Relaxed surfaces of Th2COTe (I-4m2)

Miller indices refer to the conventional cell with roughly a = 4.1 Å, c = 12.9 Å. A slab's termination, or an adsorbate's site, needn't be the most stable one. Unless it was free, the lattice is the bulk crystal's, which may come from another functional.

A (001) slab (4 C, 4 O, 4 Te and 8 Th atoms), relaxed in r2SCAN:
20
Lattice="5.8385 0 0 0 5.8385 0 0 0 28.8033" pbc="T T F"
Te 0 0 8.085
Th 2.919 0 9.932
Th 0 2.919 9.932
C 1.494 1.494 11.091
O 4.388 1.45 11.118
C 4.344 4.344 11.091
O 1.45 4.388 11.118
Th 0 0 12.225
Th 2.919 2.919 12.308
Te 2.919 0 14.402
Te 0 2.919 14.402
Th 0 0 16.495
Th 2.919 2.919 16.579
C 4.414 1.425 17.712
O 1.469 1.469 17.685
C 1.425 4.414 17.712
O 4.37 4.37 17.685
Th 2.919 0 18.871
Th 0 2.919 18.871
Te 2.919 2.919 20.719

A (001) slab (2 C, 2 O, 2 Te and 4 Th atoms), relaxed in r2SCAN with the first 4 atoms held:
10
Lattice="4.1284 0 0 0 4.1284 0 0 0 26.6757" pbc="T T F"
Te 0 0 12.274
Th 2.064 2.064 14.402
O 2.064 0 15.57
C 0 2.064 15.57
Th 0 0 7.95
C 2.064 0 9.021
O 0 2.064 9.044
Th 2.064 2.064 10.279
Th 0 0 16.84
Te 2.064 2.064 18.672

A (001) slab (2 C, 2 O, 2 Te and 4 Th atoms), relaxed in r2SCAN with the first 4 atoms held:
10
Lattice="4.1284 0 0 0 4.1284 0 0 0 26.6757" pbc="T T F"
Te 0 0 12.274
Th 2.064 2.064 14.402
O 2.064 0 15.57
C 0 2.064 15.57
Th 0 0 7.938
C 2.064 0 9.014
O 0 2.064 9.037
Th 2.064 2.064 10.267
Th 0 0 16.865
Te 2.064 2.064 18.552
